Relaxed structures: P-3m1 CaMg2As2(10-11) on Pm-3m BaSnO3(100)

3 cells of CaMg2As2(10-11) on 6 of BaSnO3(100), with [2-1-1-3] along [010]; the film is strained by +1.9% and −4.2% in the plane and +0.7% along its normal. The learned potential PET-MAD placed the film on the substrate, for up to three pairs of terminations. DFT then relaxed up to 6 Å on each side of the interface, with the rest of the substrate held and the rest of the film rigid, and the same atoms of each slab alone.

The interface (36 As, 30 Ba, 18 Ca, 36 Mg, 90 O and 30 Sn atoms), relaxed in r2SCAN+rVV10:
240
Lattice="-8.2465 0 0 -4.1233 -12.3698 0 0 0 51.84" pbc="T T F"
O -10.311 -10.31 6.559
O -6.188 -10.31 6.559
O -6.188 -6.186 6.559
O -2.065 -6.186 6.559
O -6.188 -2.063 6.559
O -2.065 -2.063 6.559
Ba -8.245 -8.248 6.683
Ba -4.122 -8.248 6.683
Ba -8.245 -4.125 6.683
Ba -4.122 -4.125 6.683
Ba -8.245 -0.001 6.683
Ba -4.122 -0.001 6.683
Sn -10.309 -10.31 8.598
O -8.246 -10.31 8.62
Sn -6.186 -10.31 8.598
O -4.123 -10.31 8.62
O -10.308 -8.248 8.62
O -6.184 -8.248 8.62
O -8.246 -6.187 8.62
Sn -6.186 -6.187 8.598
O -4.123 -6.187 8.62
Sn -2.063 -6.187 8.598
O -6.184 -4.125 8.62
O -2.061 -4.125 8.62
O -8.246 -2.063 8.62
Sn -6.186 -2.064 8.598
O -4.123 -2.063 8.62
Sn -2.063 -2.064 8.598
O -6.184 -0.002 8.62
O -2.061 -0.002 8.62
O -10.309 -10.308 10.669
O -6.186 -10.308 10.669
Ba -8.249 -8.249 10.698
Ba -4.126 -8.249 10.698
O -6.186 -6.185 10.669
O -2.063 -6.185 10.669
Ba -8.249 -4.126 10.698
Ba -4.126 -4.126 10.698
O -6.186 -2.061 10.669
O -2.063 -2.061 10.669
Ba -4.126 -0.003 10.698
Ba -0.003 -0.003 10.698
Sn -10.308 -10.308 12.732
O -8.246 -10.308 12.732
Sn -6.185 -10.308 12.732
O -4.123 -10.308 12.732
O -10.308 -8.246 12.732
O -6.185 -8.246 12.732
O -8.246 -6.185 12.732
Sn -6.185 -6.185 12.732
O -4.123 -6.185 12.732
Sn -2.062 -6.185 12.732
O -6.185 -4.123 12.732
O -2.062 -4.123 12.732
O -8.246 -2.062 12.732
Sn -6.185 -2.062 12.732
O -4.123 -2.062 12.732
Sn -2.062 -2.062 12.732
O -6.185 0 12.732
O -2.062 0 12.732
O -10.308 -10.308 14.794
O -6.185 -10.308 14.794
Ba -8.246 -8.246 14.794
Ba -4.123 -8.246 14.794
O -6.185 -6.185 14.794
O -2.062 -6.185 14.794
Ba -8.246 -4.123 14.794
Ba -4.123 -4.123 14.794
O -6.185 -2.062 14.794
O -2.062 -2.062 14.794
Ba -4.123 0 14.794
Ba 0 0 14.794
Sn -10.308 -10.308 16.856
O -8.246 -10.308 16.856
Sn -6.185 -10.308 16.856
O -4.123 -10.308 16.856
O -10.308 -8.246 16.856
O -6.185 -8.246 16.856
O -8.246 -6.185 16.856
Sn -6.185 -6.185 16.856
O -4.123 -6.185 16.856
Sn -2.062 -6.185 16.856
O -6.185 -4.123 16.856
O -2.062 -4.123 16.856
O -8.246 -2.062 16.856
Sn -6.185 -2.062 16.856
O -4.123 -2.062 16.856
Sn -2.062 -2.062 16.856
O -6.185 0 16.856
O -2.062 0 16.856
O -10.308 -10.308 18.917
O -6.185 -10.308 18.917
Ba -8.246 -8.246 18.917
Ba -4.123 -8.246 18.917
O -6.185 -6.185 18.917
O -2.062 -6.185 18.917
Ba -8.246 -4.123 18.917
Ba -4.123 -4.123 18.917
O -6.185 -2.062 18.917
O -2.062 -2.062 18.917
Ba -4.123 0 18.917
Ba 0 0 18.917
O -8.24 -6.177 20.897
O -10.333 -12.363 20.978
Sn -10.3 -10.309 20.991
O -8.235 -10.338 20.98
Sn -6.171 -10.313 20.979
O -4.112 -10.307 20.963
O -10.297 -8.258 20.97
O -6.181 -8.257 20.963
Sn -10.294 -6.184 20.978
Sn -6.18 -6.177 20.974
O -4.109 -6.221 20.988
O -6.164 -4.107 20.97
O -2.087 -4.127 20.974
O -8.264 -2.085 20.959
Sn -6.21 -2.058 20.986
Sn -2.066 -2.079 20.989
O -4.135 -2.019 20.986
O -2.042 -0.009 20.996
Ba -8.19 -8.228 22.925
Ba -4.108 -8.26 22.979
O -10.119 -6.225 23.03
O -6.278 -6.177 23
Ba -4.169 -4.098 22.972
Ba -4.128 -0.011 22.973
Ba -0.033 -0.009 22.976
O -10.261 -10.279 23.102
O -6.137 -10.29 23.063
Ba -8.235 -4.19 23.101
O -2.074 -2.111 23.086
O -6.288 -2.004 23.062
O -4.037 -6.192 24.512
O -6.284 -8.189 24.987
O -6.199 -4.139 24.967
O -6.55 -12.302 25.09
O -4.031 -10.71 25.087
Sn -6.035 -10.241 25.148
O -8.242 -6.425 25.077
Sn -6.021 -6.156 25.127
Sn -2.094 -6.197 25.107
O -4.205 -2.399 25.064
O -8.347 -1.588 25.149
Sn -10.288 -10.39 25.202
Sn -6.327 -2.055 25.15
Sn -2.139 -2.035 25.159
O -5.693 -0.062 25.199
O -8.21 -10.106 25.275
O -1.836 -4.145 25.39
O -10.306 -8.294 25.514
Mg -8.124 -8.179 26.096
Mg -8.075 -11.959 26.412
Mg -4.521 -3.524 26.717
Ca -0.188 -0.103 27.142
As -4.342 -5.935 27.446
As -5.871 -10.017 27.715
Ca -9.601 -4.212 27.736
As -2.801 -1.7 27.744
Ca -3.105 -8.454 27.792
As -6.892 -2.72 27.869
As -10.01 -10.972 28.041
As -8.71 -6.893 28.297
Mg -6.58 -5.37 28.721
Mg -5.198 -1.042 28.831
Mg -8.056 -9.363 28.917
Mg -3.796 -5.9 30.113
Mg -5.194 -10.09 30.19
Mg -2.332 -1.764 30.26
As -3.311 -8.341 30.898
As -1.874 -4.212 30.89
As -0.468 -0.096 30.938
Ca -10.231 -10.927 31.214
Ca -8.829 -6.814 31.215
Ca -7.391 -2.671 31.173
As -6.083 -5.269 31.381
As -4.697 -1.141 31.409
As -7.482 -9.418 31.48
Mg -6.919 -11.838 32.18
Mg -5.545 -7.714 32.18
Mg -4.17 -3.591 32.18
Mg -2.827 -8.401 33.499
Mg -1.452 -4.277 33.499
Mg -0.078 -0.154 33.499
As -10.537 -10.831 34.237
As -9.162 -6.707 34.237
As -7.788 -2.584 34.237
Ca -7.826 -9.316 34.509
Ca -6.452 -5.193 34.509
Ca -5.078 -1.07 34.509
As -6.488 -11.921 34.784
As -5.114 -7.798 34.784
As -3.74 -3.675 34.784
Mg -4.58 -10.227 35.523
Mg -3.205 -6.103 35.523
Mg -1.831 -1.98 35.523
Mg -10.108 -10.913 36.843
Mg -8.734 -6.79 36.843
Mg -7.359 -2.666 36.843
As -8.197 -9.22 37.58
As -6.823 -5.096 37.58
As -5.449 -0.973 37.58
Ca -6.861 -11.828 37.852
Ca -5.487 -7.705 37.852
Ca -4.113 -3.582 37.852
As -4.149 -10.31 38.127
As -2.775 -6.187 38.127
As -1.4 -2.064 38.127
Mg -10.487 -8.616 38.867
Mg -9.112 -4.492 38.867
Mg -7.738 -0.369 38.867
Mg -7.769 -9.302 40.186
Mg -6.394 -5.178 40.186
Mg -5.02 -1.055 40.186
As -7.221 -11.74 40.872
As -5.847 -7.617 40.872
As -4.472 -3.493 40.872
Ca -4.517 -10.217 41.184
Ca -3.143 -6.094 41.184
Ca -1.768 -1.971 41.184
As -10.033 -8.688 41.482
As -8.659 -4.565 41.482
As -7.284 -0.441 41.482
Mg -9.471 -11.123 42.219
Mg -8.096 -7 42.219
Mg -6.722 -2.876 42.219
Mg -6.721 -11.834 43.456
Mg -5.347 -7.711 43.456
Mg -3.972 -3.587 43.456
As -4.845 -10.13 44.263
As -3.47 -6.006 44.263
As -2.096 -1.883 44.263
Ca -10.438 -8.589 44.474
Ca -9.063 -4.466 44.474
Ca -7.689 -0.343 44.474
As -9.049 -11.166 44.85
As -7.675 -7.043 44.85
As -6.3 -2.92 44.85
Mg -7.109 -9.489 45.298
Mg -5.735 -5.365 45.298
Mg -4.361 -1.242 45.298

The strained slab of P-3m1 CaMg2As2(10-11) alone (36 As, 18 Ca and 36 Mg atoms), relaxed in r2SCAN+rVV10:
90
Lattice="-8.2465 0 0 -4.1233 -12.3698 0 0 0 32" pbc="T T F"
Mg -7.541 -11.678 6.886
Mg -6.167 -7.554 6.886
Mg -4.792 -3.431 6.886
As -5.597 -10.001 7.319
As -4.222 -5.877 7.319
As -2.848 -1.754 7.319
Ca -2.839 -8.445 7.731
Ca -1.464 -4.322 7.731
Ca -0.089 -0.199 7.731
As -9.812 -11.033 7.896
As -8.438 -6.91 7.896
As -7.063 -2.787 7.896
Mg -7.926 -9.335 8.704
Mg -6.552 -5.212 8.705
Mg -5.177 -1.089 8.705
Mg -5.179 -10.037 9.958
Mg -3.804 -5.914 9.958
Mg -2.43 -1.79 9.958
As -3.245 -8.35 10.706
As -1.871 -4.227 10.705
As -0.496 -0.103 10.705
Ca -10.137 -10.946 10.99
Ca -8.762 -6.822 10.99
Ca -7.388 -2.699 10.99
As -7.431 -9.422 11.293
As -6.056 -5.299 11.293
As -4.682 -1.175 11.293
Mg -6.885 -11.859 12
Mg -5.511 -7.736 12
Mg -4.136 -3.613 12
Mg -11.04 -8.422 13.319
Mg -9.665 -4.299 13.319
Mg -8.291 -0.176 13.319
As -10.503 -10.852 14.057
As -9.129 -6.729 14.057
As -7.754 -2.606 14.057
Ca -7.793 -9.338 14.329
Ca -6.418 -5.215 14.329
Ca -5.044 -1.091 14.329
As -6.455 -11.943 14.604
As -5.08 -7.82 14.604
As -3.706 -3.696 14.604
Mg -4.546 -10.248 15.343
Mg -3.171 -6.125 15.343
Mg -1.797 -2.002 15.343
Mg -10.075 -10.934 16.663
Mg -8.7 -6.811 16.663
Mg -7.326 -2.688 16.663
As -8.163 -9.241 17.4
As -6.789 -5.118 17.4
As -5.415 -0.995 17.4
Ca -6.827 -11.85 17.672
Ca -5.453 -7.727 17.672
Ca -4.079 -3.603 17.672
As -4.115 -10.332 17.947
As -2.741 -6.209 17.947
As -1.366 -2.085 17.947
Mg -10.453 -8.637 18.687
Mg -9.078 -4.514 18.687
Mg -7.704 -0.391 18.687
Mg -7.735 -9.323 20.006
Mg -6.361 -5.2 20.006
Mg -4.986 -1.077 20.006
As -7.187 -11.762 20.692
As -5.813 -7.638 20.692
As -4.439 -3.515 20.692
Ca -4.483 -10.239 21.004
Ca -3.109 -6.116 21.004
Ca -1.734 -1.993 21.004
As -9.999 -8.71 21.302
As -8.625 -4.586 21.302
As -7.25 -0.463 21.302
Mg -9.437 -11.145 22.039
Mg -8.062 -7.021 22.039
Mg -6.688 -2.898 22.039
Mg -6.687 -11.856 23.276
Mg -5.313 -7.732 23.276
Mg -3.938 -3.609 23.276
As -4.811 -10.152 24.082
As -3.436 -6.028 24.082
As -2.062 -1.905 24.082
Ca -10.404 -8.611 24.294
Ca -9.029 -4.487 24.294
Ca -7.655 -0.364 24.294
As -9.015 -11.188 24.67
As -7.641 -7.065 24.67
As -6.266 -2.942 24.67
Mg -7.076 -9.511 25.118
Mg -5.701 -5.387 25.118
Mg -4.327 -1.264 25.118

The interface (36 As, 30 Ba, 18 Ca, 36 Mg, 90 O and 30 Sn atoms), relaxed in r2SCAN+rVV10:
240
Lattice="-8.2465 0 0 -4.1233 -12.3698 0 0 0 53.76" pbc="T T F"
Sn -10.31 -10.309 7.37
O -8.248 -10.311 7.351
Sn -6.187 -10.309 7.37
O -4.124 -10.311 7.351
O -10.306 -8.248 7.351
O -6.182 -8.248 7.351
O -8.248 -6.188 7.351
Sn -6.187 -6.186 7.37
O -4.124 -6.188 7.351
Sn -2.063 -6.186 7.37
O -6.182 -4.125 7.351
O -2.059 -4.125 7.351
O -8.248 -2.064 7.351
Sn -6.187 -2.063 7.37
O -4.124 -2.064 7.351
Sn -2.063 -2.063 7.37
O -6.182 -0.002 7.351
O -2.059 -0.002 7.351
Ba -8.248 -8.25 9.342
Ba -4.125 -8.25 9.342
Ba -8.248 -4.127 9.342
Ba -4.125 -4.127 9.342
Ba -4.125 -0.003 9.342
Ba -0.002 -0.003 9.342
O -10.308 -10.309 9.396
O -6.185 -10.309 9.396
O -6.185 -6.186 9.396
O -2.062 -6.186 9.396
O -6.185 -2.063 9.396
O -2.062 -2.063 9.396
Sn -10.307 -10.31 11.458
O -8.246 -10.309 11.452
Sn -6.184 -10.31 11.458
O -4.122 -10.309 11.452
O -10.306 -8.248 11.453
O -6.183 -8.248 11.453
Sn -10.307 -6.187 11.458
O -8.246 -6.185 11.452
Sn -6.184 -6.187 11.458
O -4.122 -6.185 11.452
O -6.183 -4.125 11.453
O -2.059 -4.125 11.453
O -8.246 -2.062 11.452
Sn -6.184 -2.063 11.458
O -4.122 -2.062 11.452
Sn -2.061 -2.063 11.458
O -6.183 -0.002 11.453
O -2.059 -0.002 11.453
O -10.308 -10.308 13.512
O -6.185 -10.308 13.512
Ba -8.246 -8.246 13.512
Ba -4.123 -8.246 13.512
O -6.185 -6.185 13.512
O -2.062 -6.185 13.512
Ba -8.246 -4.123 13.512
Ba -4.123 -4.123 13.512
O -6.185 -2.062 13.512
O -2.062 -2.062 13.512
Ba -4.123 0 13.512
Ba 0 0 13.512
Sn -10.308 -10.308 15.574
O -8.246 -10.308 15.574
Sn -6.185 -10.308 15.574
O -4.123 -10.308 15.574
O -10.308 -8.246 15.574
O -6.185 -8.246 15.574
O -8.246 -6.185 15.574
Sn -6.185 -6.185 15.574
O -4.123 -6.185 15.574
Sn -2.062 -6.185 15.574
O -6.185 -4.123 15.574
O -2.062 -4.123 15.574
O -8.246 -2.062 15.574
Sn -6.185 -2.062 15.574
O -4.123 -2.062 15.574
Sn -2.062 -2.062 15.574
O -6.185 0 15.574
O -2.062 0 15.574
O -10.308 -10.308 17.636
O -6.185 -10.308 17.636
Ba -8.246 -8.246 17.636
Ba -4.123 -8.246 17.636
O -6.185 -6.185 17.636
O -2.062 -6.185 17.636
Ba -8.246 -4.123 17.636
Ba -4.123 -4.123 17.636
O -6.185 -2.062 17.636
O -2.062 -2.062 17.636
Ba -4.123 0 17.636
Ba 0 0 17.636
Sn -10.308 -10.308 19.697
O -8.246 -10.308 19.697
Sn -6.185 -10.308 19.697
O -4.123 -10.308 19.697
O -10.308 -8.246 19.697
O -6.185 -8.246 19.697
O -8.246 -6.185 19.697
Sn -6.185 -6.185 19.697
O -4.123 -6.185 19.697
Sn -2.062 -6.185 19.697
O -6.185 -4.123 19.697
O -2.062 -4.123 19.697
O -8.246 -2.062 19.697
Sn -6.185 -2.062 19.697
O -4.123 -2.062 19.697
Sn -2.062 -2.062 19.697
O -6.185 0 19.697
O -2.062 0 19.697
Ba -12.363 -12.365 21.734
Ba -8.249 -12.363 21.743
Ba -8.261 -8.246 21.723
Ba -4.121 -8.246 21.728
O -6.167 -6.192 21.741
Ba -8.242 -4.115 21.709
Ba -4.109 -4.115 21.725
O -10.316 -10.304 21.767
O -6.214 -10.326 21.758
O -2.079 -6.178 21.759
O -2.048 -2.067 21.751
O -6.155 -2.012 21.77
O -6.183 -8.247 23.745
O -6.138 -4.129 23.716
Sn -10.342 -10.264 23.85
O -8.302 -10.307 23.832
Sn -6.218 -10.325 23.807
O -4.137 -10.297 23.784
O -10.318 -8.208 23.835
O -8.252 -6.19 23.75
Sn -6.183 -6.194 23.785
O -4.111 -6.171 23.843
Sn -2.057 -6.163 23.835
O -2.053 -4.106 23.796
Sn -2.023 -2.056 23.819
O -8.212 -2.036 23.787
Sn -6.143 -2.039 23.836
O -4.072 -2.028 23.844
O -2.057 -0.019 23.802
O -10.307 -12.333 23.916
Ba -8.08 -4.143 25.596
Ba -8.21 -8.272 25.718
Ba -4.17 -4.149 25.739
Ba -4.111 -12.255 25.752
O -6.245 -10.319 25.805
Ba -4.308 -8.184 25.768
O -6.229 -6.213 25.842
O -10.469 -10.155 25.945
O -10.257 -6.061 25.92
O -6.076 -2.179 25.861
O -1.931 -2.068 25.908
Ba -4.137 -0.033 25.856
Mg -1.401 -2.127 27.741
Mg -10.855 -9.938 27.905
Mg -10.091 -5.843 27.864
As -10.636 -12.267 28.743
As -9.267 -8.091 28.826
As -8.249 -4.038 28.782
Ca -6.614 -6.55 28.948
As -5.173 -9.192 29.04
Ca -5.581 -2.501 28.995
As -4.045 -5.058 29.136
Ca -7.862 -10.595 29.297
As -2.791 -0.905 29.365
Mg -4.707 -11.709 29.85
Mg -3.413 -7.519 29.989
Mg -2.256 -3.424 30.164
Mg -10.291 -12.286 31.309
Mg -8.948 -8.136 31.406
Mg -7.671 -4.045 31.357
As -8.392 -10.574 32.135
As -7.025 -6.467 32.066
As -5.697 -2.382 32.065
Ca -5.641 -9.079 32.276
Ca -4.382 -4.98 32.35
Ca -2.928 -0.806 32.374
As -4.348 -11.679 32.581
As -2.992 -7.541 32.63
As -1.66 -3.43 32.699
Mg -10.696 -9.985 33.367
Mg -9.321 -5.861 33.367
Mg -7.947 -1.738 33.367
Mg -7.978 -10.671 34.686
Mg -6.604 -6.548 34.686
Mg -5.229 -2.424 34.686
As -6.067 -8.977 35.424
As -4.693 -4.854 35.424
As -3.318 -0.731 35.424
Ca -4.731 -11.586 35.695
Ca -3.357 -7.463 35.695
Ca -1.982 -3.34 35.695
As -10.265 -10.068 35.971
As -8.891 -5.945 35.971
As -7.516 -1.821 35.971
Mg -8.356 -8.373 36.71
Mg -6.982 -4.25 36.71
Mg -5.607 -0.127 36.71
Mg -5.639 -9.06 38.029
Mg -4.264 -4.936 38.029
Mg -2.89 -0.813 38.029
As -5.102 -11.49 38.767
As -3.728 -7.367 38.767
As -2.353 -3.243 38.767
Ca -10.638 -9.975 39.038
Ca -9.264 -5.852 39.038
Ca -7.889 -1.729 39.038
As -7.926 -8.457 39.314
As -6.551 -4.334 39.314
As -5.177 -0.21 39.314
Mg -7.391 -10.886 40.053
Mg -6.017 -6.762 40.053
Mg -4.642 -2.639 40.053
Mg -4.674 -11.572 41.372
Mg -3.299 -7.449 41.372
Mg -1.925 -3.325 41.372
As -10.998 -9.887 42.058
As -9.624 -5.764 42.058
As -8.249 -1.64 42.058
Ca -8.294 -8.364 42.371
Ca -6.919 -4.241 42.371
Ca -5.545 -0.118 42.371
As -6.938 -10.958 42.669
As -5.563 -6.835 42.669
As -4.189 -2.712 42.669
Mg -5.001 -9.27 43.406
Mg -3.627 -5.146 43.406
Mg -2.252 -1.023 43.406
Mg -10.498 -9.981 44.643
Mg -9.123 -5.858 44.643
Mg -7.749 -1.734 44.643
As -8.621 -8.277 45.449
As -7.247 -4.153 45.449
As -5.873 -0.03 45.449
Ca -7.342 -10.859 45.66
Ca -5.968 -6.736 45.66
Ca -4.594 -2.613 45.66
As -4.579 -9.313 46.037
As -3.205 -5.19 46.037
As -1.83 -1.067 46.037
Mg -4.014 -11.759 46.485
Mg -2.64 -7.636 46.485
Mg -1.265 -3.512 46.485
